Relaxed crystal structures

HgSe2 (P3121), relaxed in r2SCAN+rVV10:
{"group": "P3_121", "cell": {"a": 4.31, "c": 14.727}, "sites": [["Hg", "3a", 1.0441, 0, "1/3"], ["Se", "6c", 0.3389, 0.5399, 0.4379]]}

HgSe4 (P3121), relaxed in r2SCAN+rVV10:
{"group": "P3_121", "cell": {"a": 4.283, "c": 24.948}, "sites": [["Hg", "3a", 0.7067, 0, "1/3"], ["Se", "6c", 0.4591, 0.4651, 0.3965], ["Se", "6c", 0.8938, 0.6638, 0.4668]]}

HgSe7 (P3121), relaxed in r2SCAN+rVV10:
{"group": "P3_121", "cell": {"a": 4.291, "c": 40.032}, "sites": [["Hg", "3a", 0.7042, 0, "1/3"], ["Se", "6c", 0.4571, 0.4647, 0.3726], ["Se", "6c", 0.8886, 0.6564, 0.4165], ["Se", "6c", 0.6487, 0.8738, 0.4582], ["Se", "3b", 0.5857, 0, "5/6"]]}

HgSe2 (C2/c), relaxed in r2SCAN+rVV10:
{"group": "C2/c", "cell": {"a": 7.715, "b": 4.243, "c": 10.291, "beta": 101.91}, "sites": [["Hg", "4a", 0, 0, 0], ["Se", "8f", 0.8876, 0.3805, 0.1536]]}

HgSe3 (C2), relaxed in r2SCAN+rVV10:
{"group": "C2", "cell": {"a": 7.38, "b": 4.322, "c": 13.478, "beta": 100.9}, "sites": [["Hg", "4c", 0.0407, 0.5843, 0.1863], ["Se", "4c", 0.1251, -0.0028, 0.0691], ["Se", "4c", 0.9358, 0.1972, 0.3052], ["Se", "4c", 0.8627, 0.5124, 0.4374]]}

HgSe2 (P3121), relaxed in r2SCAN:
{"group": "P3_121", "cell": {"a": 4.434, "c": 14.799}, "sites": [["Hg", "3a", 0.0541, 0, "1/3"], ["Se", "6c", 0.3311, 0.5214, 0.4372]]}

Hg2Se5 (C2), relaxed in r2SCAN+rVV10:
{"group": "C2", "cell": {"a": 7.452, "b": 4.308, "c": 34.527, "beta": 89.99}, "sites": [["Hg", "4c", 0.9781, 0.5804, 0.0711], ["Hg", "4c", 0.0006, 0.5149, 0.2134], ["Hg", "4c", 0.0274, 0.5827, 0.3557], ["Se", "4c", 0.1007, -0.0021, 0.0265], ["Se", "4c", 0.8306, 0.1875, 0.1158], ["Se", "4c", 0.73, 0.4894, 0.1688], ["Se", "4c", 0.2712, 0.4905, 0.258], ["Se", "4c", 0.1723, 0.1879, 0.311], ["Se", "4c", 0.907, 0.9969, 0.4011], ["Se", "4c", 0.1222, 0.023, 0.4518], ["Se", "2b", 0, 0.6873, 0.5]]}
